Relaxed structures from a DFT study of the D023 Al3Zr(114) / 4 atomic planes of hcp Ru(0001) / D023 Al3Zr(114) junction

They can include metastable forms and reference structures, such as a clean host or a free molecule. Learned potentials proposed many of the starting structures, and made any amorphous part.

The stack (Al120Ru72Zr40), relaxed in r2SCAN under constraints:
232
Lattice="5.5338 0 0 -0.6761 20.8438 0 0 0 44" pbc="T T F"
Zr -0.048 2.588 6.5
Zr 2.38 13.01 6.5
Al 2.72 2.498 6.559
Al 1.257 5.105 6.555
Al 4.024 5.105 6.555
Zr 2.562 7.623 6.611
Al -0.207 7.713 6.552
Al 1.087 10.317 6.558
Al 3.855 10.315 6.553
Al -0.385 12.919 6.559
Al 0.919 15.527 6.555
Al 3.686 15.527 6.555
Zr -0.543 18.045 6.611
Al 2.222 18.135 6.552
Al 0.75 20.737 6.553
Al 3.516 20.739 6.558
Al 1.366 1.461 8.926
Al 4.135 1.46 8.921
Al -0.105 4.064 8.927
Zr 2.66 4.154 8.868
Al 1.198 6.671 8.923
Al 3.965 6.671 8.923
Al 2.502 9.279 8.92
Al 1.03 11.882 8.921
Al 3.795 11.883 8.926
Al 2.323 14.486 8.927
Zr -0.445 14.576 8.868
Al 0.86 17.093 8.923
Al 3.627 17.093 8.923
Al -0.603 19.701 8.92
Zr -0.264 9.189 8.979
Zr 2.165 19.611 8.979
Zr -0.143 5.742 11.207
Zr 2.25 16.166 11.226
Al 2.797 0.436 11.264
Al 1.336 3.031 11.26
Al 4.093 3.04 11.263
Al 2.627 5.617 11.294
Al 1.145 8.255 11.293
Al 3.915 8.252 11.286
Al -0.331 10.867 11.29
Al 0.946 13.464 11.29
Al 3.72 13.461 11.298
Al -0.515 16.033 11.329
Al 0.8 18.668 11.298
Al 3.568 18.67 11.299
Zr 0.032 0.323 11.373
Zr 2.439 10.753 11.397
Al 0.005 1.996 13.62
Al 1.319 4.598 13.615
Al 4.072 4.587 13.611
Al -0.188 7.15 13.649
Zr 2.571 7.306 13.592
Zr -0.575 17.742 13.637
Zr 2.772 1.924 13.692
Al 1.083 9.829 13.72
Al 3.846 9.819 13.684
Al 2.336 12.428 13.664
Al 0.865 15.031 13.665
Al 3.638 15.031 13.69
Al 2.195 17.617 13.663
Al 0.759 20.265 13.695
Al 3.531 20.261 13.687
Zr 5.1 12.334 13.785
Zr -0.281 8.76 15.922
Zr 2.169 19.275 15.935
Zr -0.009 3.508 15.96
Al 1.325 6.139 16.026
Al 4.076 6.127 16.002
Zr 2.2 13.944 16.037
Al 1.475 1.026 16.128
Al 4.204 1.003 16.112
Al 2.773 3.549 16.088
Al 2.48 8.743 16.145
Al 0.759 16.642 16.076
Al 3.609 16.659 16.089
Al 0.852 11.393 16.228
Al 3.631 11.362 16.206
Al 4.963 14.001 16.206
Al -0.593 19.329 16.152
Ru 3.055 5.087 18.115
Ru 0.128 0.388 18.19
Ru 2.902 0.373 18.222
Ru 1.579 2.718 18.213
Ru 4.292 2.701 18.207
Ru 0.283 5.108 18.165
Ru 1.734 7.432 18.218
Ru 4.519 7.423 18.206
Ru 2.164 16.616 18.181
Ru 0.577 9.785 18.291
Ru 3.368 9.767 18.276
Ru 2.072 12.071 18.327
Ru 4.943 16.614 18.31
Ru 0.793 18.897 18.285
Ru 3.593 18.899 18.288
Ru 4.818 12.072 18.358
Ru 0.717 14.331 18.363
Ru 3.549 14.344 18.36
Ru 1.523 1.149 20.294
Ru 4.301 1.154 20.308
Ru 0.204 3.492 20.276
Ru 2.974 3.486 20.282
Ru 1.677 5.811 20.27
Ru 4.432 5.804 20.286
Ru 0.406 8.135 20.348
Ru 3.168 8.137 20.328
Ru 1.939 10.459 20.425
Ru 4.704 10.467 20.402
Ru 0.658 12.772 20.447
Ru 2.108 15.082 20.448
Ru 0.789 17.375 20.388
Ru 3.535 17.37 20.386
Ru -0.569 19.695 20.363
Ru 2.2 19.692 20.373
Ru 3.433 12.781 20.453
Ru 4.883 15.098 20.484
Ru 1.568 2.7 22.336
Ru 0.128 0.424 22.432
Ru 2.916 0.429 22.434
Ru 4.343 2.716 22.372
Ru 0.259 5.026 22.373
Ru 3.018 5.017 22.366
Ru 1.746 7.331 22.419
Ru 4.512 7.339 22.395
Ru 3.575 18.95 22.448
Ru 0.511 9.663 22.472
Ru 3.282 9.661 22.492
Ru 2.018 11.994 22.534
Ru 4.774 11.987 22.55
Ru 0.713 14.306 22.544
Ru 3.477 14.312 22.538
Ru 2.15 16.644 22.513
Ru 4.928 16.649 22.526
Ru 0.81 18.947 22.458
Ru 1.508 1.185 24.51
Ru 0.2 3.468 24.456
Ru 2.902 3.455 24.459
Ru 1.632 5.726 24.462
Ru 4.379 5.727 24.493
Ru 0.339 8.013 24.529
Ru 3.082 8.031 24.544
Ru -0.552 19.745 24.535
Ru 2.182 19.743 24.532
Ru 4.287 1.183 24.639
Ru 1.931 10.375 24.614
Ru 4.716 10.366 24.602
Ru 2.159 15.098 24.613
Ru 4.871 15.08 24.607
Ru 0.789 17.41 24.631
Ru 3.549 17.425 24.598
Ru 0.634 12.69 24.655
Ru 3.395 12.711 24.705
Al 1.489 3.795 26.614
Al 0.066 6.403 26.592
Al 2.821 6.434 26.614
Al 2.842 1.137 26.731
Al 0.159 1.154 26.744
Al 3.972 9.053 26.675
Al 3.679 14.248 26.732
Al 2.248 16.794 26.708
Al 4.976 16.771 26.692
Al 0.835 19.311 26.668
Zr 4.251 3.852 26.782
Al 2.376 11.669 26.818
Al 5.127 11.657 26.794
Zr 1.2 9.037 26.898
Zr 0.927 14.288 26.86
Zr 3.606 19.365 26.885
Zr 1.352 5.463 29.035
Al 2.814 2.765 29.13
Al -0.165 7.967 29.1
Al 2.606 7.977 29.136
Zr 3.68 15.872 29.128
Al -0.517 18.375 29.125
Al 2.245 18.379 29.134
Zr 1.493 0.055 29.183
Al 4.257 0.179 29.157
Al 0.053 2.766 29.155
Al 4.116 5.368 29.156
Zr 3.882 10.49 29.229
Al 1.106 10.646 29.172
Al -0.4 13.198 29.205
Al 2.38 13.21 29.209
Al 0.913 15.8 29.2
Zr 4.013 7.043 31.423
Zr 0.886 17.473 31.447
Al 1.434 1.763 31.491
Al -0.028 4.332 31.53
Al 2.732 4.335 31.522
Al 1.25 6.929 31.53
Al -0.227 9.541 31.527
Al 2.537 9.543 31.534
Al 3.826 12.178 31.526
Al -0.557 19.971 31.522
Al 2.208 19.97 31.521
Zr 4.202 1.63 31.594
Zr 1.061 12.054 31.613
Al -0.418 14.765 31.56
Al 2.359 14.756 31.557
Al 3.655 17.36 31.557
Zr 1.182 8.607 33.841
Zr 3.611 19.029 33.841
Al 0.059 0.702 33.897
Al 2.825 0.702 33.897
Al 4.129 3.31 33.893
Al -0.111 5.914 33.899
Al 2.657 5.912 33.894
Al 3.951 8.516 33.9
Al -0.279 11.124 33.897
Al 2.487 11.124 33.897
Al 1.024 13.732 33.893
Al -0.448 16.334 33.894
Al 2.318 16.336 33.899
Al 0.846 18.938 33.9
Zr 1.364 3.22 33.952
Zr 3.793 13.642 33.952
Zr 3.891 10.173 36.209
Zr 0.786 20.595 36.209
Al 0 2.268 36.265
Al 2.767 2.268 36.265
Zr 4.072 4.786 36.32
Al 1.304 4.876 36.261
Al -0.168 7.478 36.262
Al 2.597 7.48 36.267
Al 1.125 10.082 36.268
Al -0.338 12.69 36.265
Al 2.429 12.69 36.265
Zr 0.967 15.208 36.32
Al 3.732 15.298 36.261
Al -0.508 17.902 36.267
Al 2.26 17.9 36.262
Al 3.554 20.504 36.268

The stack (Al120Ru72Zr40), relaxed in r2SCAN under constraints:
232
Lattice="5.5338 0 0 -0.6761 20.8438 0 0 0 44" pbc="T T F"
Zr -0.048 2.588 6.5
Zr 2.38 13.01 6.5
Al 2.72 2.498 6.559
Al 1.257 5.105 6.555
Al 4.024 5.105 6.555
Zr 2.562 7.623 6.611
Al -0.207 7.713 6.552
Al 1.087 10.317 6.558
Al 3.855 10.315 6.553
Al -0.385 12.919 6.559
Al 0.919 15.527 6.555
Al 3.686 15.527 6.555
Zr -0.543 18.045 6.611
Al 2.222 18.135 6.552
Al 0.75 20.737 6.553
Al 3.516 20.739 6.558
Al 1.366 1.461 8.926
Al 4.135 1.46 8.921
Al -0.105 4.064 8.927
Zr 2.66 4.154 8.868
Al 1.198 6.671 8.923
Al 3.965 6.671 8.923
Al 2.502 9.279 8.92
Al 1.03 11.882 8.921
Al 3.795 11.883 8.926
Al 2.323 14.486 8.927
Zr -0.445 14.576 8.868
Al 0.86 17.093 8.923
Al 3.627 17.093 8.923
Al -0.603 19.701 8.92
Zr -0.264 9.189 8.979
Zr 2.165 19.611 8.979
Zr -0.167 5.748 11.225
Zr 2.282 16.157 11.209
Al 2.772 0.441 11.269
Al 1.299 3.04 11.277
Al 4.056 3.045 11.272
Al 2.602 5.62 11.322
Al 1.152 8.251 11.308
Al 3.917 8.25 11.308
Al -0.298 10.859 11.284
Al 3.766 13.45 11.276
Al 0.991 13.458 11.281
Al -0.483 16.031 11.301
Al 0.803 18.667 11.279
Al 3.568 18.671 11.288
Zr 0.008 0.329 11.371
Zr 2.472 10.744 11.4
Al 5.453 2 13.623
Al 3.993 4.603 13.645
Al 0.959 15.011 13.631
Al 3.735 15.018 13.641
Al 2.214 17.564 13.64
Zr -0.56 17.735 13.589
Al 0.73 20.245 13.646
Zr 2.685 1.908 13.728
Al 1.236 4.606 13.658
Al -0.206 7.197 13.674
Zr 2.559 7.302 13.65
Al 1.126 9.835 13.72
Al 3.887 9.836 13.735
Zr -0.322 12.348 13.744
Al 2.444 12.42 13.659
Al 3.501 20.25 13.68
Zr 2.113 19.197 15.894
Zr 5.359 3.491 16.012
Zr -0.215 8.846 15.962
Zr 2.404 13.946 15.986
Al 0.878 16.594 16
Al 3.65 16.602 16.025
Al 1.246 0.94 16.133
Al 3.993 0.962 16.147
Al 2.589 3.527 16.124
Al 1.225 6.185 16.087
Al 3.919 6.174 16.084
Al 4.865 19.228 16.109
Al 2.558 8.845 16.202
Al 1.145 11.416 16.183
Al 3.945 11.459 16.208
Al -0.345 13.994 16.156
Ru 2.488 1.698 18.24
Ru 5.267 1.671 18.221
Ru 1.211 4.041 18.25
Ru 3.88 4.032 18.25
Ru -0.201 6.314 18.193
Ru 0.122 15.501 18.177
Ru 2.887 15.511 18.231
Ru 1.599 17.814 18.194
Ru 4.326 17.83 18.201
Ru 0.379 20.204 18.187
Ru 3.157 20.212 18.196
Ru 2.568 6.321 18.298
Ru -0.128 10.853 18.328
Ru 2.638 10.885 18.297
Ru 1.313 13.154 18.32
Ru 4.091 13.18 18.325
Ru 1.218 8.601 18.359
Ru 3.975 8.595 18.357
Ru 1.108 0.92 20.318
Ru 3.855 0.925 20.315
Ru 5.297 3.236 20.322
Ru 4.257 14.788 20.346
Ru 0.224 17.109 20.309
Ru 2.999 17.117 20.324
Ru 1.717 19.438 20.282
Ru 4.503 19.433 20.289
Ru 2.527 3.229 20.359
Ru 1.18 5.558 20.381
Ru 3.955 5.554 20.38
Ru -0.162 7.839 20.426
Ru 1.278 10.152 20.446
Ru 4.041 10.155 20.44
Ru -0.019 12.459 20.441
Ru 2.735 12.452 20.419
Ru 1.486 14.783 20.351
Ru 2.613 7.84 20.46
Ru 3.137 20.216 22.349
Ru 2.482 1.66 22.428
Ru 5.272 1.664 22.413
Ru 1.148 3.975 22.426
Ru 3.925 3.979 22.435
Ru 0.16 15.578 22.417
Ru 2.922 15.583 22.438
Ru 1.664 17.908 22.395
Ru 4.43 17.903 22.407
Ru 0.368 20.202 22.394
Ru -0.201 6.276 22.5
Ru 2.579 6.276 22.505
Ru 1.232 8.608 22.52
Ru 4.01 8.615 22.532
Ru 2.677 10.919 22.543
Ru 4.161 13.246 22.483
Ru 1.397 13.255 22.506
Ru -0.08 10.921 22.551
Ru 3.897 0.9 24.491
Ru 2.56 3.185 24.515
Ru 5.292 3.188 24.509
Ru 4.335 14.895 24.527
Ru 0.31 17.177 24.511
Ru 3.052 17.193 24.501
Ru 1.818 19.488 24.495
Ru 4.524 19.471 24.501
Ru 1.127 0.919 24.611
Ru 1.185 5.482 24.579
Ru 3.945 5.514 24.614
Ru -0.136 7.822 24.596
Ru 2.558 7.813 24.595
Ru -0.042 12.531 24.616
Ru 2.744 12.519 24.621
Ru 1.587 14.876 24.568
Ru 1.292 10.183 24.705
Ru 4.055 10.201 24.665
Al 4.736 16.358 26.615
Al 3.285 18.96 26.64
Al 2.585 0.768 26.714
Al 5.276 0.755 26.723
Al 3.925 3.464 26.658
Al 2.515 5.996 26.698
Al 5.326 6.013 26.689
Al 1.114 8.557 26.73
Al 0.853 13.706 26.688
Al 1.979 16.328 26.652
Al -0.311 11.128 26.79
Al 2.436 11.112 26.812
Zr 0.528 18.891 26.794
Zr 1.155 3.413 26.875
Zr 3.871 8.487 26.852
Zr 3.614 13.744 26.903
Al 1.208 1.735 29.149
Al 2.544 4.379 29.121
Al 5.303 4.384 29.12
Zr 1.112 6.889 29.119
Al 2.21 14.777 29.146
Al 4.982 14.788 29.107
Zr 3.455 17.294 29.051
Al 1.981 19.988 29.134
Zr 3.972 1.848 29.169
Al 3.879 6.968 29.197
Al 2.422 9.552 29.205
Al 5.203 9.563 29.205
Al 3.711 12.117 29.17
Zr 0.937 12.267 29.237
Al 0.69 17.385 29.17
Al 4.745 19.991 29.167
Zr 3.914 5.276 31.44
Zr 0.802 15.703 31.429
Al 4.049 0.146 31.493
Al 2.596 2.778 31.513
Al 5.361 2.777 31.516
Al 0.986 10.566 31.526
Al 2.277 13.203 31.539
Al 5.041 13.205 31.529
Al 3.565 15.819 31.538
Al 2.079 18.414 31.527
Al 4.837 18.417 31.537
Zr 1.281 0.274 31.591
Al 1.146 5.388 31.552
Al 2.447 7.991 31.553
Al 5.224 7.983 31.557
Zr 3.75 10.695 31.613
Zr 1.206 3.709 33.84
Zr 3.635 14.131 33.84
Al 2.668 1.192 33.896
Al 5.435 1.192 33.896
Al 3.971 3.799 33.899
Al 2.499 6.402 33.898
Al 5.265 6.403 33.893
Al 3.793 9.006 33.892
Al 2.33 11.613 33.896
Al 5.097 11.613 33.896
Al 0.866 14.221 33.899
Al 2.16 16.825 33.893
Al 4.928 16.824 33.898
Al 0.688 19.427 33.892
Zr 1.025 9.096 33.951
Zr 3.453 19.518 33.951
Zr 4.031 2.143 36.208
Zr 0.926 12.565 36.208
Al 1.263 2.233 36.267
Al 2.557 4.837 36.261
Al 5.325 4.836 36.266
Al 1.085 7.439 36.26
Zr 3.85 7.53 36.319
Al 2.388 10.047 36.264
Al 5.155 10.047 36.264
Al 3.692 12.655 36.267
Al 2.22 15.257 36.266
Al 4.985 15.259 36.261
Al 3.514 17.861 36.26
Zr 0.745 17.952 36.319
Al 2.05 20.469 36.264
Al 4.817 20.469 36.264

The stack (Al120Ru72Zr40), relaxed in r2SCAN under constraints:
232
Lattice="5.5338 0 0 -0.6761 20.8438 0 0 0 44" pbc="T T F"
Zr -0.048 2.588 6.5
Zr 2.38 13.01 6.5
Al 2.72 2.498 6.559
Al 1.257 5.105 6.555
Al 4.024 5.105 6.555
Zr 2.562 7.623 6.611
Al -0.207 7.713 6.552
Al 1.087 10.317 6.558
Al 3.855 10.315 6.553
Al -0.385 12.919 6.559
Al 0.919 15.527 6.555
Al 3.686 15.527 6.555
Zr -0.543 18.045 6.611
Al 2.222 18.135 6.552
Al 0.75 20.737 6.553
Al 3.516 20.739 6.558
Al 1.366 1.461 8.926
Al 4.135 1.46 8.921
Al -0.105 4.064 8.927
Zr 2.66 4.154 8.868
Al 1.198 6.671 8.923
Al 3.965 6.671 8.923
Al 2.502 9.279 8.92
Al 1.03 11.882 8.921
Al 3.795 11.883 8.926
Al 2.323 14.486 8.927
Zr -0.445 14.576 8.868
Al 0.86 17.093 8.923
Al 3.627 17.093 8.923
Al -0.603 19.701 8.92
Zr -0.264 9.189 8.979
Zr 2.165 19.611 8.979
Zr -0.177 5.748 11.237
Zr 2.273 16.169 11.203
Al 2.797 0.451 11.262
Al 1.313 3.043 11.282
Al 4.071 3.051 11.283
Al 2.591 5.62 11.331
Al 3.881 8.25 11.312
Al 1.115 8.253 11.318
Al -0.345 10.861 11.283
Al 0.959 13.464 11.275
Al 3.734 13.459 11.273
Al -0.491 16.036 11.296
Al 0.818 18.677 11.272
Al 3.582 18.677 11.275
Zr 0.035 0.329 11.369
Zr 2.422 10.752 11.392
Al -0.025 1.969 13.64
Al 2.363 12.448 13.637
Al 0.923 15.035 13.621
Al 3.701 15.044 13.623
Al 2.248 17.601 13.633
Zr -0.524 17.743 13.568
Zr 2.741 1.91 13.73
Al 1.231 4.595 13.691
Al 3.995 4.606 13.667
Al 5.25 7.195 13.694
Zr 2.482 7.301 13.665
Al 1.034 9.847 13.728
Al 3.788 9.854 13.711
Zr 5.129 12.365 13.729
Al 0.779 20.249 13.659
Al 3.548 20.244 13.662
Zr 2.202 19.246 15.887
Zr 5.394 3.435 15.992
Zr 5.126 8.902 15.968
Zr 2.338 13.973 15.984
Al 0.92 16.636 16.008
Al 3.716 16.656 16.023
Al 1.435 0.936 16.13
Al 4.204 0.904 16.132
Al 1.011 6.187 16.128
Al 3.772 6.162 16.13
Al -0.426 14.106 16.105
Al -0.546 19.188 16.099
Al 2.611 3.524 16.155
Al 2.359 8.845 16.187
Al 0.952 11.479 16.156
Al 3.749 11.483 16.151
Ru -0.365 15.923 18.126
Ru 2.395 15.929 18.134
Ru 1.065 18.26 18.167
Ru 3.82 18.278 18.175
Ru -0.196 20.641 18.186
Ru 2.574 20.671 18.237
Ru 1.967 2.144 18.289
Ru 4.729 2.118 18.301
Ru 3.562 4.448 18.278
Ru 0.786 4.483 18.277
Ru 2.249 6.721 18.322
Ru 5.02 6.769 18.282
Ru 0.956 9.006 18.34
Ru 3.668 9.014 18.349
Ru 2.343 11.334 18.267
Ru 5.108 11.263 18.296
Ru 0.931 13.581 18.264
Ru 3.798 13.582 18.264
Ru 3.793 16.695 20.248
Ru 1.858 0.51 20.33
Ru -0.399 14.389 20.337
Ru 2.374 14.394 20.311
Ru 1.027 16.698 20.257
Ru -0.284 19.038 20.271
Ru 2.474 19.028 20.294
Ru 4.638 0.506 20.358
Ru 0.614 2.846 20.391
Ru 3.372 2.842 20.381
Ru 4.901 5.15 20.401
Ru 2.133 5.165 20.424
Ru 0.845 7.468 20.415
Ru 3.617 7.465 20.427
Ru 2.292 9.777 20.446
Ru 5.053 9.767 20.448
Ru 0.952 12.064 20.369
Ru 3.716 12.065 20.378
Ru 3.843 18.249 22.336
Ru 0.984 13.637 22.396
Ru 3.742 13.638 22.43
Ru -0.365 15.951 22.368
Ru 2.395 15.953 22.37
Ru 1.069 18.246 22.366
Ru -0.227 20.563 22.431
Ru 2.537 20.572 22.435
Ru 1.939 2.038 22.458
Ru 4.709 2.033 22.466
Ru 0.704 4.369 22.503
Ru 3.484 4.37 22.497
Ru 2.189 6.701 22.504
Ru 4.987 6.698 22.511
Ru 0.891 9.014 22.52
Ru 3.658 9.023 22.547
Ru 2.325 11.344 22.495
Ru 5.095 11.346 22.494
Ru -0.387 14.419 24.484
Ru 2.341 14.417 24.486
Ru 1 16.717 24.506
Ru 3.766 16.653 24.469
Ru -0.37 18.958 24.46
Ru 2.453 18.971 24.457
Ru 1.822 0.427 24.576
Ru 4.595 0.435 24.622
Ru 0.545 2.731 24.584
Ru 3.257 2.759 24.567
Ru 2.136 5.113 24.59
Ru 4.899 5.102 24.616
Ru 3.6 7.406 24.605
Ru 0.825 7.456 24.615
Ru 2.264 9.814 24.636
Ru 5.116 9.834 24.641
Ru 0.949 12.12 24.573
Ru 3.721 12.131 24.629
Al 0.972 14.348 26.642
Al -0.43 16.969 26.624
Al 2.368 16.993 26.611
Al 3.69 19.559 26.631
Al 2.927 1.312 26.738
Al 4.06 3.925 26.689
Al 2.445 6.537 26.682
Al 5.229 6.509 26.704
Al 1.023 9.123 26.729
Al -0.38 11.735 26.75
Al 2.347 11.722 26.748
Al 0.144 1.291 26.778
Zr 3.798 9.037 26.827
Zr 0.91 19.479 26.801
Zr 1.296 3.928 26.909
Zr 3.736 14.415 26.865
Al 2.669 4.951 29.125
Zr 1.149 7.463 29.099
Al -0.42 15.386 29.097
Al 2.334 15.387 29.092
Zr 3.677 17.897 29.055
Al 1.399 2.277 29.157
Zr 4.157 2.437 29.214
Al -0.101 4.944 29.161
Al 3.919 7.538 29.198
Al -0.311 10.154 29.177
Al 2.451 10.154 29.195
Al 3.775 12.748 29.154
Zr 1.007 12.84 29.18
Al 0.909 17.985 29.16
Al -0.552 20.559 29.161
Al 2.225 20.573 29.162
Zr 4.025 5.867 31.443
Zr 0.939 16.293 31.416
Al 4.213 0.731 31.507
Al -0.031 3.365 31.531
Al 2.732 3.368 31.522
Al 1.255 5.979 31.546
Al -0.227 8.582 31.544
Al 1.07 11.167 31.503
Al -0.382 13.799 31.509
Al 2.383 13.796 31.512
Al 3.704 16.408 31.528
Al -0.532 19.005 31.525
Al 2.243 18.997 31.532
Zr 1.443 0.859 31.597
Al 2.529 8.586 31.55
Zr 3.836 11.292 31.595
Zr 1.324 4.306 33.835
Zr 3.753 14.728 33.835
Al 0.019 1.789 33.89
Al 2.786 1.789 33.89
Al 4.089 4.397 33.894
Al -0.151 7.001 33.888
Al 2.617 6.999 33.893
Al 3.911 9.603 33.887
Zr 1.142 9.693 33.946
Al -0.319 12.211 33.89
Al 2.448 12.211 33.89
Al 0.984 14.819 33.894
Al -0.488 17.421 33.893
Al 2.278 17.423 33.888
Al 0.806 20.025 33.887
Zr 3.571 20.115 33.946
Zr 4.149 2.74 36.203
Zr 1.044 13.162 36.203
Al 0.077 0.223 36.258
Al 2.844 0.223 36.258
Al 1.381 2.831 36.261
Al -0.091 5.433 36.26
Al 2.675 5.435 36.256
Al 1.203 8.037 36.255
Zr 3.968 8.127 36.313
Al -0.261 10.645 36.258
Al 2.506 10.645 36.258
Al 3.81 13.252 36.261
Al -0.43 15.856 36.256
Al 2.338 15.855 36.26
Zr 0.863 18.549 36.313
Al 3.631 18.459 36.255

The stack (Al120Ru72Zr40), relaxed in r2SCAN under constraints:
232
Lattice="5.5338 0 0 -0.6761 20.8438 0 0 0 44" pbc="T T F"
Zr -0.048 2.588 6.5
Zr 2.38 13.01 6.5
Al 2.72 2.498 6.559
Al 1.257 5.105 6.555
Al 4.024 5.105 6.555
Zr 2.562 7.623 6.611
Al -0.207 7.713 6.552
Al 1.087 10.317 6.558
Al 3.855 10.315 6.553
Al -0.385 12.919 6.559
Al 0.919 15.527 6.555
Al 3.686 15.527 6.555
Zr -0.543 18.045 6.611
Al 2.222 18.135 6.552
Al 0.75 20.737 6.553
Al 3.516 20.739 6.558
Al 1.366 1.461 8.926
Al 4.135 1.46 8.921
Al -0.105 4.064 8.927
Zr 2.66 4.154 8.868
Al 1.198 6.671 8.923
Al 3.965 6.671 8.923
Al 2.502 9.279 8.92
Al 1.03 11.882 8.921
Al 3.795 11.883 8.926
Al 2.323 14.486 8.927
Zr -0.445 14.576 8.868
Al 0.86 17.093 8.923
Al 3.627 17.093 8.923
Al -0.603 19.701 8.92
Zr -0.264 9.189 8.979
Zr 2.165 19.611 8.979
Zr -0.143 5.75 11.205
Zr 2.244 16.166 11.227
Al 2.79 0.439 11.258
Al 1.333 3.037 11.255
Al 4.089 3.045 11.259
Al 2.626 5.626 11.29
Al 1.146 8.261 11.294
Al 3.916 8.26 11.286
Al -0.332 10.874 11.293
Al 0.943 13.467 11.294
Al 3.717 13.464 11.303
Al 5.012 16.036 11.329
Al 0.792 18.67 11.296
Al 3.56 18.671 11.298
Zr 0.024 0.327 11.368
Zr 2.439 10.758 11.402
Al -0.004 2.006 13.608
Al 1.317 4.611 13.605
Al 4.069 4.599 13.603
Zr 2.578 7.316 13.588
Zr 4.943 17.745 13.637
Zr 2.762 1.933 13.678
Al -0.181 7.167 13.653
Al 1.086 9.838 13.73
Al 3.849 9.829 13.691
Al 2.331 12.435 13.675
Al 0.851 15.038 13.669
Al 3.625 15.035 13.702
Al 2.178 17.62 13.661
Al 0.744 20.272 13.684
Al 3.516 20.267 13.68
Zr 5.095 12.342 13.798
Zr -0.009 3.525 15.948
Zr -0.279 8.781 15.933
Zr 2.139 19.287 15.927
Al 4.09 6.145 16.004
Al 1.343 6.163 16.02
Al 1.451 1.039 16.1
Al 4.178 1.022 16.089
Al 2.771 3.572 16.063
Al 2.487 8.761 16.146
Zr 2.171 13.95 16.052
Al 0.72 16.649 16.085
Al 3.569 16.663 16.091
Al -0.625 19.343 16.137
Al 0.843 11.402 16.249
Al 3.622 11.38 16.223
Al 4.931 14.004 16.233
Ru 2.996 5.134 18.089
Ru 0.233 5.159 18.131
Ru 0.088 0.424 18.158
Ru 2.858 0.407 18.191
Ru 4.245 2.739 18.176
Ru 1.546 2.757 18.18
Ru 1.675 7.493 18.211
Ru 4.459 7.478 18.214
Ru 2.116 16.649 18.194
Ru 0.51 9.844 18.328
Ru 3.307 9.824 18.296
Ru 4.888 16.643 18.318
Ru 0.745 18.927 18.273
Ru 3.552 18.93 18.273
Ru 2.009 12.121 18.367
Ru 4.76 12.125 18.395
Ru 0.668 14.376 18.389
Ru 3.49 14.391 18.389
Ru 0.168 3.54 20.239
Ru 2.926 3.536 20.247
Ru 1.638 5.868 20.239
Ru 1.474 1.195 20.262
Ru 4.254 1.19 20.27
Ru 4.397 5.861 20.261
Ru 3.109 8.191 20.329
Ru -0.625 19.743 20.34
Ru 2.148 19.739 20.347
Ru 0.353 8.189 20.361
Ru 4.643 10.514 20.438
Ru 0.727 17.412 20.386
Ru 3.47 17.412 20.386
Ru 1.879 10.511 20.458
Ru 0.598 12.826 20.492
Ru 3.372 12.834 20.494
Ru 2.045 15.117 20.478
Ru 4.814 15.132 20.515
Ru 4.3 2.749 22.307
Ru 1.529 2.753 22.319
Ru 0.25 5.085 22.326
Ru 3 5.074 22.319
Ru 0.086 0.483 22.406
Ru 2.856 0.485 22.4
Ru 1.709 7.368 22.413
Ru 4.454 7.393 22.405
Ru 0.749 19 22.409
Ru 3.511 19.003 22.441
Ru 0.457 9.712 22.523
Ru 3.219 9.701 22.527
Ru 2.081 16.69 22.51
Ru 4.849 16.7 22.511
Ru 1.959 12.047 22.575
Ru 4.714 12.047 22.592
Ru 0.644 14.373 22.601
Ru 3.401 14.372 22.603
Ru 0.061 3.503 24.371
Ru 2.956 3.491 24.392
Ru 4.401 5.745 24.435
Ru 1.46 1.254 24.54
Ru 1.628 5.724 24.457
Ru 0.303 8.023 24.545
Ru -0.613 19.794 24.495
Ru 2.089 19.793 24.491
Ru 4.22 1.198 24.61
Ru 2.982 8.087 24.575
Ru 0.691 17.488 24.557
Ru 3.465 17.513 24.596
Ru 4.627 10.43 24.656
Ru 1.886 10.452 24.663
Ru 0.578 12.793 24.72
Ru 3.334 12.784 24.708
Ru 2.026 15.179 24.72
Ru 4.793 15.185 24.703
Al 1.423 3.574 26.408
Al 4.265 7.082 26.473
Al 0.727 19.609 26.645
Al 3.465 9.551 26.742
Al 0.643 14.445 26.717
Al 3.433 14.492 26.74
Al 2.076 17.032 26.676
Al 4.872 17.04 26.68
Al 2.802 1.345 26.765
Al 0.032 1.351 26.762
Zr 4.156 4.162 26.838
Al 4.866 11.943 26.795
Al 2.071 11.971 26.806
Zr 3.49 19.612 26.825
Zr 0.733 9.273 26.865
Zr 1.395 6.334 26.957
Zr 3.855 7.709 29.123
Al 0.836 13.04 29.121
Al 2.175 15.564 29.076
Al 4.952 15.558 29.073
Zr 0.744 18.062 29.089
Al 4.09 2.546 29.158
Zr 1.319 2.646 29.15
Al 2.728 5.101 29.201
Al -0.157 5.177 29.17
Al 2.317 10.424 29.192
Al 5.066 10.43 29.236
Al 3.512 18.149 29.202
Al -0.671 20.754 29.164
Al 2.076 20.753 29.162
Zr 3.6 13.047 29.266
Al 1.068 7.983 29.359
Al 1.337 0.947 31.493
Al 2.645 3.572 31.526
Al 5.411 3.588 31.513
Zr 1.2 6.096 31.46
Al 3.962 6.165 31.54
Al 3.713 11.39 31.541
Al 2.244 14.036 31.525
Al 5.02 14.027 31.533
Zr 3.578 16.51 31.454
Al 0.808 16.613 31.546
Al 2.107 19.207 31.55
Al 4.887 19.201 31.549
Zr 4.102 1.071 31.595
Al 2.46 8.813 31.576
Al 5.183 8.81 31.594
Zr 0.945 11.532 31.604
Zr 3.983 4.525 33.847
Zr 0.878 14.947 33.847
Al 2.678 2.007 33.902
Al 5.445 2.007 33.902
Al 1.214 4.615 33.906
Al 2.508 7.219 33.9
Al 5.276 7.217 33.905
Al 1.036 9.821 33.899
Al 2.34 12.429 33.902
Al 5.107 12.429 33.902
Al 3.643 15.037 33.906
Al 2.171 17.639 33.905
Al 4.937 17.641 33.9
Al 3.465 20.243 33.899
Zr 3.802 9.912 33.958
Zr 0.697 20.334 33.958
Zr 1.275 2.959 36.215
Zr 3.703 13.381 36.215
Al 2.736 0.441 36.27
Al 5.503 0.441 36.27
Al 4.04 3.049 36.274
Al 2.568 5.651 36.273
Al 5.334 5.653 36.268
Zr 1.093 8.346 36.326
Al 3.862 8.255 36.267
Al 2.398 10.863 36.27
Al 5.165 10.863 36.27
Al 0.935 13.471 36.274
Al 2.229 16.075 36.268
Al 4.997 16.073 36.273
Al 0.757 18.677 36.267
Zr 3.522 18.767 36.326
